Relaxed structures from a DFT study of the reaction Ga (adatom) + Ge (top layer) → Ga (top layer) + Ge (adatom) (an adatom's exchange into the top layer) on clean Si(001)-2×1, with its top layer of Ge

They can include metastable forms and reference structures, such as a clean host or a free molecule. Learned potentials proposed many of the starting structures, and made any amorphous part.

A slab (GaGe16H32Si96, net moment 1 μB), relaxed in r2SCAN+rVV10 with the first 64 atoms held:
145
Lattice="15.3748 0 0 0 15.3748 0 0 0 25" pbc="T T F"
H 1.922 0.789 6
H 5.766 0.789 6
H 9.609 0.789 6
H 13.453 0.789 6
H 1.922 3.055 6
H 5.766 3.055 6
H 9.609 3.055 6
H 13.453 3.055 6
H 1.922 4.633 6
H 5.766 4.633 6
H 9.609 4.633 6
H 13.453 4.633 6
H 1.922 6.899 6
H 5.766 6.899 6
H 9.609 6.899 6
H 13.453 6.899 6
H 1.922 8.476 6
H 5.766 8.476 6
H 9.609 8.476 6
H 13.453 8.476 6
H 1.922 10.742 6
H 5.766 10.742 6
H 9.609 10.742 6
H 13.453 10.742 6
H 1.922 12.32 6
H 5.766 12.32 6
H 9.609 12.32 6
H 13.453 12.32 6
H 1.922 14.586 6
H 5.766 14.586 6
H 9.609 14.586 6
H 13.453 14.586 6
Si 1.922 1.922 6.968
Si 5.766 1.922 6.968
Si 9.609 1.922 6.968
Si 13.453 1.922 6.968
Si 1.922 5.766 6.968
Si 5.766 5.766 6.968
Si 9.609 5.766 6.968
Si 13.453 5.766 6.968
Si 1.922 9.609 6.968
Si 5.766 9.609 6.968
Si 9.609 9.609 6.968
Si 13.453 9.609 6.968
Si 1.922 13.453 6.968
Si 5.766 13.453 6.968
Si 9.609 13.453 6.968
Si 13.453 13.453 6.968
Si 0 1.922 8.327
Si 3.844 1.922 8.327
Si 7.687 1.922 8.327
Si 11.531 1.922 8.327
Si 0 5.766 8.327
Si 3.844 5.766 8.327
Si 7.687 5.766 8.327
Si 11.531 5.766 8.327
Si 0 9.609 8.327
Si 3.844 9.609 8.327
Si 7.687 9.609 8.327
Si 11.531 9.609 8.327
Si 0 13.453 8.327
Si 3.844 13.453 8.327
Si 7.687 13.453 8.327
Si 11.531 13.453 8.327
Si 3.889 0 9.691
Si 7.671 0.002 9.689
Si 11.585 0 9.687
Si 15.368 0 9.69
Si 3.856 3.843 9.682
Si 7.641 3.84 9.678
Si 11.543 3.842 9.683
Si 15.32 3.84 9.682
Si 3.885 7.688 9.684
Si 7.677 7.691 9.677
Si 11.579 7.688 9.684
Si 15.349 7.693 9.676
Si 3.86 11.529 9.684
Si 7.641 11.532 9.684
Si 11.549 11.531 9.684
Si 15.331 11.529 9.689
Si 1.946 0.008 10.988
Si 9.634 0.001 10.965
Si 1.894 3.82 10.959
Si 9.586 3.839 10.963
Si 1.924 7.688 10.954
Si 9.629 7.687 10.965
Si 1.909 11.526 10.975
Si 9.591 11.532 10.964
Si 5.785 0.01 11.128
Si 13.483 0.002 11.123
Si 5.749 3.83 11.105
Si 13.425 3.835 11.118
Si 5.791 7.696 11.102
Si 13.473 7.688 11.119
Si 5.745 11.54 11.117
Si 13.434 11.534 11.122
Si 1.95 1.928 12.333
Si 9.613 1.922 12.307
Si 1.863 5.757 12.257
Si 9.601 5.762 12.297
Si 1.934 9.592 12.311
Si 9.618 9.609 12.3
Si 1.927 13.447 12.311
Si 9.615 13.453 12.3
Si 5.752 1.93 12.535
Si 13.47 1.92 12.525
Si 5.782 5.766 12.467
Si 13.435 5.76 12.505
Si 5.792 9.614 12.505
Si 13.455 9.611 12.517
Si 5.77 13.458 12.518
Si 13.463 13.454 12.522
Si 3.737 5.812 13.624
Si 11.465 1.796 13.796
Si 3.762 1.869 13.829
Si 0.092 2.061 13.809
Si 7.757 2.058 13.794
Si 0.052 5.577 13.786
Si 7.748 5.64 13.789
Si 11.445 5.89 13.789
Si 3.806 9.539 13.79
Si 11.461 9.481 13.798
Si 7.774 9.747 13.795
Si 0.079 9.75 13.799
Si 0.085 13.329 13.806
Si 7.768 13.332 13.792
Si 3.781 13.605 13.802
Si 11.464 13.584 13.794
Ge 0.959 0.009 14.605
Ge 8.626 0.011 14.604
Ge 10.59 3.841 14.612
Ge 0.852 7.65 14.556
Ge 8.615 7.689 14.604
Ge 10.601 11.535 14.605
Ge 2.912 11.572 14.637
Ge 3.074 3.881 14.946
Ge 3.267 7.641 15.186
Ge 3.334 0.03 15.399
Ge 11.008 0.002 15.407
Ge 0.533 3.847 15.449
Ge 8.195 3.852 15.407
Ge 10.999 7.683 15.406
Ge 0.526 11.534 15.426
Ge 8.218 11.541 15.409
Ga 4.491 5.56 16.325

A slab (GaGe16H32Si96, net moment 1 μB), relaxed in r2SCAN+rVV10 with the first 64 atoms held:
145
Lattice="15.3748 0 0 0 15.3748 0 0 0 25" pbc="T T F"
H 1.922 0.789 6
H 5.766 0.789 6
H 9.609 0.789 6
H 13.453 0.789 6
H 1.922 3.055 6
H 5.766 3.055 6
H 9.609 3.055 6
H 13.453 3.055 6
H 1.922 4.633 6
H 5.766 4.633 6
H 9.609 4.633 6
H 13.453 4.633 6
H 1.922 6.899 6
H 5.766 6.899 6
H 9.609 6.899 6
H 13.453 6.899 6
H 1.922 8.476 6
H 5.766 8.476 6
H 9.609 8.476 6
H 13.453 8.476 6
H 1.922 10.742 6
H 5.766 10.742 6
H 9.609 10.742 6
H 13.453 10.742 6
H 1.922 12.32 6
H 5.766 12.32 6
H 9.609 12.32 6
H 13.453 12.32 6
H 1.922 14.586 6
H 5.766 14.586 6
H 9.609 14.586 6
H 13.453 14.586 6
Si 1.922 1.922 6.968
Si 5.766 1.922 6.968
Si 9.609 1.922 6.968
Si 13.453 1.922 6.968
Si 1.922 5.766 6.968
Si 5.766 5.766 6.968
Si 9.609 5.766 6.968
Si 13.453 5.766 6.968
Si 1.922 9.609 6.968
Si 5.766 9.609 6.968
Si 9.609 9.609 6.968
Si 13.453 9.609 6.968
Si 1.922 13.453 6.968
Si 5.766 13.453 6.968
Si 9.609 13.453 6.968
Si 13.453 13.453 6.968
Si 0 1.922 8.327
Si 3.844 1.922 8.327
Si 7.687 1.922 8.327
Si 11.531 1.922 8.327
Si 0 5.766 8.327
Si 3.844 5.766 8.327
Si 7.687 5.766 8.327
Si 11.531 5.766 8.327
Si 0 9.609 8.327
Si 3.844 9.609 8.327
Si 7.687 9.609 8.327
Si 11.531 9.609 8.327
Si 0 13.453 8.327
Si 3.844 13.453 8.327
Si 7.687 13.453 8.327
Si 11.531 13.453 8.327
Si 3.89 0 9.683
Si 15.356 0 9.684
Si 3.86 3.846 9.689
Si 7.642 3.844 9.691
Si 11.537 3.843 9.691
Si 15.321 3.844 9.687
Si 3.891 7.684 9.678
Si 7.676 7.687 9.682
Si 11.586 7.684 9.682
Si 15.363 7.686 9.683
Si 3.855 11.534 9.677
Si 7.647 11.532 9.683
Si 11.557 11.536 9.675
Si 15.327 11.532 9.684
Si 7.671 15.373 9.684
Si 11.574 15.372 9.689
Si 1.94 0.002 10.963
Si 1.897 3.846 10.965
Si 9.585 3.85 10.988
Si 1.946 7.685 10.963
Si 9.637 7.663 10.958
Si 1.902 11.531 10.965
Si 9.607 11.531 10.954
Si 9.623 15.368 10.975
Si 5.786 0.009 11.117
Si 13.472 0.003 11.122
Si 13.424 3.846 11.123
Si 5.746 3.854 11.128
Si 5.783 7.674 11.105
Si 13.481 7.679 11.117
Si 5.74 11.54 11.101
Si 13.433 11.532 11.119
Si 1.917 1.923 12.3
Si 9.604 1.913 12.311
Si 1.919 5.767 12.307
Si 9.583 5.77 12.332
Si 1.932 9.608 12.299
Si 9.669 9.6 12.256
Si 9.598 13.434 12.312
Si 1.914 13.454 12.299
Si 5.761 1.927 12.518
Si 13.443 1.923 12.521
Si 5.78 5.773 12.535
Si 13.438 5.765 12.526
Si 5.751 9.609 12.467
Si 13.471 9.605 12.504
Si 5.739 13.457 12.505
Si 13.451 13.455 12.518
Si 7.795 9.655 13.624
Si 3.764 1.801 13.792
Si 11.447 1.802 13.805
Si 0.067 2.051 13.793
Si 7.75 2.073 13.803
Si 0.067 5.638 13.797
Si 7.77 5.712 13.828
Si 3.775 5.902 13.793
Si 11.44 5.909 13.809
Si 11.48 9.423 13.785
Si 3.785 9.485 13.79
Si 0.086 9.731 13.789
Si 0.071 13.322 13.798
Si 7.726 13.381 13.789
Si 3.757 13.592 13.795
Si 11.453 13.598 13.801
Ge 0.93 0.002 14.605
Ge 8.62 0.04 14.636
Ge 2.907 3.854 14.605
Ge 10.575 3.857 14.605
Ge 0.943 7.682 14.613
Ge 2.917 11.533 14.603
Ge 10.678 11.497 14.555
Ge 8.459 7.724 14.943
Ge 8.264 11.483 15.184
Ge 3.313 0.01 15.41
Ge 11.007 0.008 15.426
Ge 0.524 3.843 15.407
Ge 8.2 3.873 15.397
Ge 3.338 7.696 15.407
Ge 10.999 7.694 15.448
Ge 0.533 11.524 15.406
Ga 7.047 9.405 16.334

A slab (GaGe16H32Si96, net moment 1 μB), relaxed in r2SCAN+rVV10 with the first 64 atoms held:
145
Lattice="15.3748 0 0 0 15.3748 0 0 0 25" pbc="T T F"
H 1.922 0.789 6
H 5.766 0.789 6
H 9.609 0.789 6
H 13.453 0.789 6
H 1.922 3.055 6
H 5.766 3.055 6
H 9.609 3.055 6
H 13.453 3.055 6
H 1.922 4.633 6
H 5.766 4.633 6
H 9.609 4.633 6
H 13.453 4.633 6
H 1.922 6.899 6
H 5.766 6.899 6
H 9.609 6.899 6
H 13.453 6.899 6
H 1.922 8.476 6
H 5.766 8.476 6
H 9.609 8.476 6
H 13.453 8.476 6
H 1.922 10.742 6
H 5.766 10.742 6
H 9.609 10.742 6
H 13.453 10.742 6
H 1.922 12.32 6
H 5.766 12.32 6
H 9.609 12.32 6
H 13.453 12.32 6
H 1.922 14.586 6
H 5.766 14.586 6
H 9.609 14.586 6
H 13.453 14.586 6
Si 1.922 1.922 6.968
Si 5.766 1.922 6.968
Si 9.609 1.922 6.968
Si 13.453 1.922 6.968
Si 1.922 5.766 6.968
Si 5.766 5.766 6.968
Si 9.609 5.766 6.968
Si 13.453 5.766 6.968
Si 1.922 9.609 6.968
Si 5.766 9.609 6.968
Si 9.609 9.609 6.968
Si 13.453 9.609 6.968
Si 1.922 13.453 6.968
Si 5.766 13.453 6.968
Si 9.609 13.453 6.968
Si 13.453 13.453 6.968
Si 0 1.922 8.327
Si 3.844 1.922 8.327
Si 7.687 1.922 8.327
Si 11.531 1.922 8.327
Si 0 5.766 8.327
Si 3.844 5.766 8.327
Si 7.687 5.766 8.327
Si 11.531 5.766 8.327
Si 0 9.609 8.327
Si 3.844 9.609 8.327
Si 7.687 9.609 8.327
Si 11.531 9.609 8.327
Si 0 13.453 8.327
Si 3.844 13.453 8.327
Si 7.687 13.453 8.327
Si 11.531 13.453 8.327
Si 3.873 0.003 9.677
Si 7.682 0.004 9.673
Si 3.855 3.844 9.683
Si 7.639 3.844 9.683
Si 11.548 3.844 9.69
Si 15.324 3.844 9.686
Si 3.874 7.684 9.677
Si 7.682 7.683 9.673
Si 11.587 7.69 9.695
Si 15.351 7.69 9.693
Si 3.853 11.531 9.676
Si 7.648 11.531 9.677
Si 11.565 11.531 9.683
Si 15.322 11.531 9.69
Si 11.588 15.372 9.694
Si 15.352 15.372 9.693
Si 9.604 11.532 10.948
Si 9.631 0 10.967
Si 1.898 3.844 10.965
Si 9.586 3.844 10.968
Si 1.932 7.695 10.976
Si 9.631 7.689 10.967
Si 1.901 11.531 10.963
Si 1.932 15.367 10.977
Si 5.784 0.033 11.072
Si 5.742 3.843 11.112
Si 13.433 3.843 11.131
Si 5.785 7.654 11.072
Si 5.747 11.531 11.091
Si 13.435 11.531 11.148
Si 13.476 7.706 11.154
Si 13.476 15.356 11.154
Si 1.923 1.922 12.302
Si 9.617 1.921 12.307
Si 1.923 5.765 12.301
Si 9.616 5.769 12.306
Si 1.931 9.622 12.306
Si 9.648 9.623 12.284
Si 1.93 13.44 12.306
Si 9.648 13.441 12.283
Si 5.741 9.573 12.432
Si 5.74 13.488 12.433
Si 5.767 1.926 12.504
Si 13.465 1.919 12.531
Si 5.767 5.761 12.505
Si 13.465 5.768 12.531
Si 13.459 9.631 12.579
Si 13.458 13.43 12.58
Si 3.785 9.479 13.731
Si 7.732 9.636 13.671
Si 7.731 13.425 13.672
Si 3.785 13.582 13.732
Si 3.779 1.797 13.786
Si 11.464 1.797 13.803
Si 0.089 2.044 13.812
Si 7.756 2.059 13.789
Si 0.09 5.642 13.811
Si 7.757 5.626 13.79
Si 3.778 5.892 13.785
Si 11.463 5.891 13.802
Si 11.413 9.534 13.837
Si 0.12 9.771 13.845
Si 0.119 13.289 13.846
Si 11.411 13.528 13.836
Ge 8.651 0.034 14.607
Ge 2.92 3.844 14.605
Ge 10.598 3.844 14.606
Ge 0.977 7.696 14.603
Ge 8.652 7.652 14.608
Ge 0.975 15.364 14.603
Ge 3.316 11.531 14.894
Ge 8.16 11.53 15.102
Ge 10.822 11.53 15.082
Ge 0.543 3.843 15.419
Ge 8.21 3.842 15.404
Ge 3.368 7.706 15.368
Ge 11.02 7.692 15.406
Ge 3.366 15.357 15.367
Ge 11.019 15.37 15.405
Ge 0.695 11.529 15.508
Ga 5.694 11.529 15.816

A slab (GaGe16H32Si96, net moment 1 μB), relaxed in r2SCAN+rVV10 with the first 64 atoms held:
145
Lattice="15.3748 0 0 0 15.3748 0 0 0 25" pbc="T T F"
H 1.922 0.789 6
H 5.766 0.789 6
H 9.609 0.789 6
H 13.453 0.789 6
H 1.922 3.055 6
H 5.766 3.055 6
H 9.609 3.055 6
H 13.453 3.055 6
H 1.922 4.633 6
H 5.766 4.633 6
H 9.609 4.633 6
H 13.453 4.633 6
H 1.922 6.899 6
H 5.766 6.899 6
H 9.609 6.899 6
H 13.453 6.899 6
H 1.922 8.476 6
H 5.766 8.476 6
H 9.609 8.476 6
H 13.453 8.476 6
H 1.922 10.742 6
H 5.766 10.742 6
H 9.609 10.742 6
H 13.453 10.742 6
H 1.922 12.32 6
H 5.766 12.32 6
H 9.609 12.32 6
H 13.453 12.32 6
H 1.922 14.586 6
H 5.766 14.586 6
H 9.609 14.586 6
H 13.453 14.586 6
Si 1.922 1.922 6.968
Si 5.766 1.922 6.968
Si 9.609 1.922 6.968
Si 13.453 1.922 6.968
Si 1.922 5.766 6.968
Si 5.766 5.766 6.968
Si 9.609 5.766 6.968
Si 13.453 5.766 6.968
Si 1.922 9.609 6.968
Si 5.766 9.609 6.968
Si 9.609 9.609 6.968
Si 13.453 9.609 6.968
Si 1.922 13.453 6.968
Si 5.766 13.453 6.968
Si 9.609 13.453 6.968
Si 13.453 13.453 6.968
Si 0 1.922 8.327
Si 3.844 1.922 8.327
Si 7.687 1.922 8.327
Si 11.531 1.922 8.327
Si 0 5.766 8.327
Si 3.844 5.766 8.327
Si 7.687 5.766 8.327
Si 11.531 5.766 8.327
Si 0 9.609 8.327
Si 3.844 9.609 8.327
Si 7.687 9.609 8.327
Si 11.531 9.609 8.327
Si 0 13.453 8.327
Si 3.844 13.453 8.327
Si 7.687 13.453 8.327
Si 11.531 13.453 8.327
Si 3.895 0 9.684
Si 7.677 0 9.683
Si 11.58 0 9.685
Si 15.358 0 9.688
Si 3.858 3.844 9.685
Si 7.649 3.842 9.683
Si 11.543 3.842 9.681
Si 15.323 3.845 9.688
Si 3.895 7.687 9.681
Si 7.675 7.687 9.678
Si 11.579 7.687 9.683
Si 15.351 7.687 9.683
Si 3.858 11.53 9.685
Si 7.649 11.533 9.683
Si 11.544 11.533 9.681
Si 15.323 11.53 9.688
Si 1.946 -0.001 10.964
Si 9.632 0 10.967
Si 1.9 3.848 10.972
Si 9.595 3.85 10.973
Si 1.939 7.687 10.952
Si 9.629 7.687 10.959
Si 1.9 11.525 10.972
Si 9.595 11.525 10.973
Si 5.792 0.001 11.115
Si 13.472 0 11.127
Si 5.75 3.834 11.105
Si 13.423 3.842 11.119
Si 5.791 7.688 11.11
Si 13.47 7.688 11.126
Si 5.75 11.542 11.105
Si 13.423 11.533 11.119
Si 1.919 1.922 12.304
Si 9.607 1.922 12.302
Si 1.914 5.783 12.305
Si 9.598 5.777 12.297
Si 1.913 9.59 12.306
Si 9.598 9.599 12.297
Si 1.92 13.45 12.304
Si 9.607 13.452 12.302
Si 5.771 1.92 12.509
Si 13.438 1.925 12.522
Si 5.795 5.755 12.49
Si 13.421 5.761 12.518
Si 5.794 9.621 12.488
Si 13.421 9.614 12.518
Si 5.771 13.456 12.51
Si 13.438 13.45 12.523
Si 3.778 1.79 13.788
Si 11.443 1.799 13.808
Si 0.066 2.047 13.792
Si 7.758 2.05 13.794
Si 0.052 5.626 13.787
Si 7.782 5.676 13.77
Si 3.802 5.869 13.754
Si 11.428 5.911 13.806
Si 3.802 9.509 13.752
Si 11.428 9.465 13.807
Si 0.052 9.747 13.788
Si 7.782 9.698 13.768
Si 0.066 13.327 13.792
Si 7.759 13.323 13.794
Si 3.778 13.589 13.789
Si 11.442 13.576 13.808
Ge 0.932 0 14.604
Ge 8.617 -0.001 14.607
Ge 2.914 3.836 14.6
Ge 10.563 3.854 14.603
Ge 0.878 7.687 14.606
Ge 2.915 11.543 14.6
Ge 10.561 11.522 14.603
Ge 8.469 7.687 14.951
Ge 3.391 7.69 15.338
Ge 3.318 0.002 15.404
Ge 10.997 0 15.416
Ge 0.532 3.842 15.401
Ge 8.179 3.867 15.375
Ge 0.532 11.532 15.401
Ge 8.177 11.506 15.376
Ge 11.009 7.688 15.46
Ga 6.113 7.707 15.812

A slab (GaGe16H32Si96, net moment 1 μB), relaxed in r2SCAN+rVV10 with the first 64 atoms held:
145
Lattice="15.3748 0 0 0 15.3748 0 0 0 25" pbc="T T F"
H 1.922 0.789 6
H 5.766 0.789 6
H 9.609 0.789 6
H 13.453 0.789 6
H 1.922 3.055 6
H 5.766 3.055 6
H 9.609 3.055 6
H 13.453 3.055 6
H 1.922 4.633 6
H 5.766 4.633 6
H 9.609 4.633 6
H 13.453 4.633 6
H 1.922 6.899 6
H 5.766 6.899 6
H 9.609 6.899 6
H 13.453 6.899 6
H 1.922 8.476 6
H 5.766 8.476 6
H 9.609 8.476 6
H 13.453 8.476 6
H 1.922 10.742 6
H 5.766 10.742 6
H 9.609 10.742 6
H 13.453 10.742 6
H 1.922 12.32 6
H 5.766 12.32 6
H 9.609 12.32 6
H 13.453 12.32 6
H 1.922 14.586 6
H 5.766 14.586 6
H 9.609 14.586 6
H 13.453 14.586 6
Si 1.922 1.922 6.968
Si 5.766 1.922 6.968
Si 9.609 1.922 6.968
Si 13.453 1.922 6.968
Si 1.922 5.766 6.968
Si 5.766 5.766 6.968
Si 9.609 5.766 6.968
Si 13.453 5.766 6.968
Si 1.922 9.609 6.968
Si 5.766 9.609 6.968
Si 9.609 9.609 6.968
Si 13.453 9.609 6.968
Si 1.922 13.453 6.968
Si 5.766 13.453 6.968
Si 9.609 13.453 6.968
Si 13.453 13.453 6.968
Si 0 1.922 8.327
Si 3.844 1.922 8.327
Si 7.687 1.922 8.327
Si 11.531 1.922 8.327
Si 0 5.766 8.327
Si 3.844 5.766 8.327
Si 7.687 5.766 8.327
Si 11.531 5.766 8.327
Si 0 9.609 8.327
Si 3.844 9.609 8.327
Si 7.687 9.609 8.327
Si 11.531 9.609 8.327
Si 0 13.453 8.327
Si 3.844 13.453 8.327
Si 7.687 13.453 8.327
Si 11.531 13.453 8.327
Si 3.891 0.002 9.681
Si 7.675 0.001 9.683
Si 11.577 -0.001 9.687
Si 15.36 0.001 9.682
Si 3.859 3.844 9.685
Si 7.637 3.844 9.685
Si 11.545 3.843 9.684
Si 15.324 3.844 9.684
Si 3.892 7.686 9.681
Si 7.675 7.687 9.683
Si 11.577 7.688 9.688
Si 15.36 7.686 9.682
Si 3.857 11.531 9.683
Si 7.643 11.531 9.684
Si 11.549 11.531 9.682
Si 15.323 11.531 9.684
Si 1.943 0.001 10.962
Si 1.899 3.844 10.963
Si 9.587 3.843 10.966
Si 1.943 7.687 10.962
Si 9.627 7.692 10.973
Si 1.899 11.531 10.963
Si 9.594 11.53 10.964
Si 9.627 15.371 10.973
Si 5.787 0.008 11.109
Si 13.478 0.002 11.115
Si 5.743 3.844 11.123
Si 13.428 3.843 11.12
Si 5.788 7.68 11.111
Si 13.477 7.686 11.117
Si 5.744 11.531 11.113
Si 13.431 11.53 11.12
Si 1.923 1.922 12.299
Si 9.614 1.922 12.305
Si 1.923 5.766 12.299
Si 9.614 5.765 12.303
Si 1.921 9.608 12.299
Si 9.638 9.622 12.309
Si 9.637 13.44 12.304
Si 1.921 13.454 12.299
Si 5.769 1.921 12.518
Si 13.455 1.922 12.514
Si 5.769 5.766 12.519
Si 13.455 5.765 12.515
Si 5.751 9.603 12.499
Si 13.451 9.603 12.512
Si 5.748 13.46 12.496
Si 13.453 13.46 12.509
Si 7.752 13.391 13.748
Si 3.772 1.793 13.792
Si 11.463 1.798 13.799
Si 0.075 2.05 13.792
Si 7.765 2.055 13.798
Si 0.075 5.636 13.792
Si 7.767 5.631 13.797
Si 3.771 5.896 13.792
Si 11.462 5.889 13.796
Si 3.767 9.48 13.793
Si 11.457 9.511 13.786
Si 0.07 9.737 13.787
Si 7.755 9.667 13.757
Si 0.071 13.324 13.787
Si 11.459 13.548 13.778
Si 3.767 13.585 13.792
Ge 8.662 0.025 14.612
Ge 2.911 3.845 14.602
Ge 10.597 3.844 14.609
Ge 0.934 7.688 14.601
Ge 8.667 7.658 14.618
Ge 2.907 11.532 14.601
Ge 0.934 15.372 14.601
Ge 10.972 11.532 14.946
Ge 8.281 11.533 15.169
Ge 3.318 0.002 15.407
Ge 0.528 3.843 15.405
Ge 8.213 3.843 15.412
Ge 3.317 7.687 15.407
Ge 11.048 7.701 15.39
Ge 0.522 11.53 15.401
Ge 11.044 15.354 15.384
Ga 9.825 11.729 17.238

A slab (GaGe16H32Si96, net moment 1 μB), relaxed in r2SCAN+rVV10 with the first 64 atoms held:
145
Lattice="15.3748 0 0 0 15.3748 0 0 0 25" pbc="T T F"
H 1.922 0.789 6
H 5.766 0.789 6
H 9.609 0.789 6
H 13.453 0.789 6
H 1.922 3.055 6
H 5.766 3.055 6
H 9.609 3.055 6
H 13.453 3.055 6
H 1.922 4.633 6
H 5.766 4.633 6
H 9.609 4.633 6
H 13.453 4.633 6
H 1.922 6.899 6
H 5.766 6.899 6
H 9.609 6.899 6
H 13.453 6.899 6
H 1.922 8.476 6
H 5.766 8.476 6
H 9.609 8.476 6
H 13.453 8.476 6
H 1.922 10.742 6
H 5.766 10.742 6
H 9.609 10.742 6
H 13.453 10.742 6
H 1.922 12.32 6
H 5.766 12.32 6
H 9.609 12.32 6
H 13.453 12.32 6
H 1.922 14.586 6
H 5.766 14.586 6
H 9.609 14.586 6
H 13.453 14.586 6
Si 1.922 1.922 6.968
Si 5.766 1.922 6.968
Si 9.609 1.922 6.968
Si 13.453 1.922 6.968
Si 1.922 5.766 6.968
Si 5.766 5.766 6.968
Si 9.609 5.766 6.968
Si 13.453 5.766 6.968
Si 1.922 9.609 6.968
Si 5.766 9.609 6.968
Si 9.609 9.609 6.968
Si 13.453 9.609 6.968
Si 1.922 13.453 6.968
Si 5.766 13.453 6.968
Si 9.609 13.453 6.968
Si 13.453 13.453 6.968
Si 0 1.922 8.327
Si 3.844 1.922 8.327
Si 7.687 1.922 8.327
Si 11.531 1.922 8.327
Si 0 5.766 8.327
Si 3.844 5.766 8.327
Si 7.687 5.766 8.327
Si 11.531 5.766 8.327
Si 0 9.609 8.327
Si 3.844 9.609 8.327
Si 7.687 9.609 8.327
Si 11.531 9.609 8.327
Si 0 13.453 8.327
Si 3.844 13.453 8.327
Si 7.687 13.453 8.327
Si 11.531 13.453 8.327
Si 3.895 0 9.684
Si 7.674 0 9.684
Si 11.581 0 9.686
Si 15.36 0 9.685
Si 3.858 3.842 9.682
Si 7.641 3.845 9.687
Si 11.544 3.843 9.683
Si 15.327 3.842 9.681
Si 3.895 7.687 9.684
Si 7.67 7.687 9.682
Si 11.575 7.687 9.685
Si 15.362 7.687 9.683
Si 3.858 11.532 9.682
Si 7.641 11.531 9.687
Si 11.544 11.532 9.683
Si 15.327 11.533 9.681
Si 1.945 0 10.963
Si 9.631 -0.001 10.966
Si 1.9 3.843 10.963
Si 9.592 3.847 10.973
Si 1.945 7.687 10.963
Si 9.625 7.687 10.964
Si 1.9 11.532 10.962
Si 9.592 11.527 10.973
Si 5.79 0 11.12
Si 13.475 0 11.123
Si 5.741 3.842 11.116
Si 13.431 3.837 11.111
Si 5.788 7.687 11.12
Si 13.474 7.688 11.113
Si 5.741 11.533 11.116
Si 13.431 11.539 11.11
Si 1.92 1.922 12.3
Si 9.604 1.921 12.303
Si 1.923 5.765 12.299
Si 9.581 5.778 12.307
Si 1.923 9.61 12.299
Si 9.58 9.596 12.305
Si 1.92 13.453 12.299
Si 9.604 13.453 12.304
Si 5.763 1.921 12.514
Si 13.449 1.923 12.518
Si 5.767 5.759 12.511
Si 13.469 5.76 12.499
Si 5.766 9.616 12.509
Si 13.469 9.616 12.497
Si 5.763 13.453 12.515
Si 13.45 13.452 12.519
Si 3.769 1.794 13.792
Si 11.452 1.79 13.797
Si 7.756 2.044 13.797
Si 0.072 2.051 13.793
Si 0.077 5.634 13.793
Si 7.761 5.666 13.784
Si 11.464 5.826 13.755
Si 3.773 5.895 13.787
Si 3.774 9.482 13.787
Si 11.465 9.551 13.751
Si 0.077 9.739 13.792
Si 7.76 9.704 13.78
Si 0.072 13.323 13.792
Si 7.755 13.328 13.798
Si 3.768 13.583 13.792
Si 11.453 13.589 13.798
Ge 0.933 -0.001 14.602
Ge 8.621 -0.001 14.609
Ge 2.91 3.846 14.602
Ge 10.553 3.817 14.616
Ge 0.938 7.687 14.601
Ge 2.91 11.53 14.601
Ge 10.554 11.56 14.614
Ge 8.245 7.687 14.946
Ge 10.934 7.69 15.167
Ge 3.315 0.001 15.405
Ge 11.005 0.002 15.412
Ge 0.526 3.842 15.407
Ge 8.171 3.858 15.388
Ge 3.323 7.689 15.401
Ge 0.527 11.531 15.407
Ge 8.172 11.512 15.386
Ga 9.391 7.766 17.244
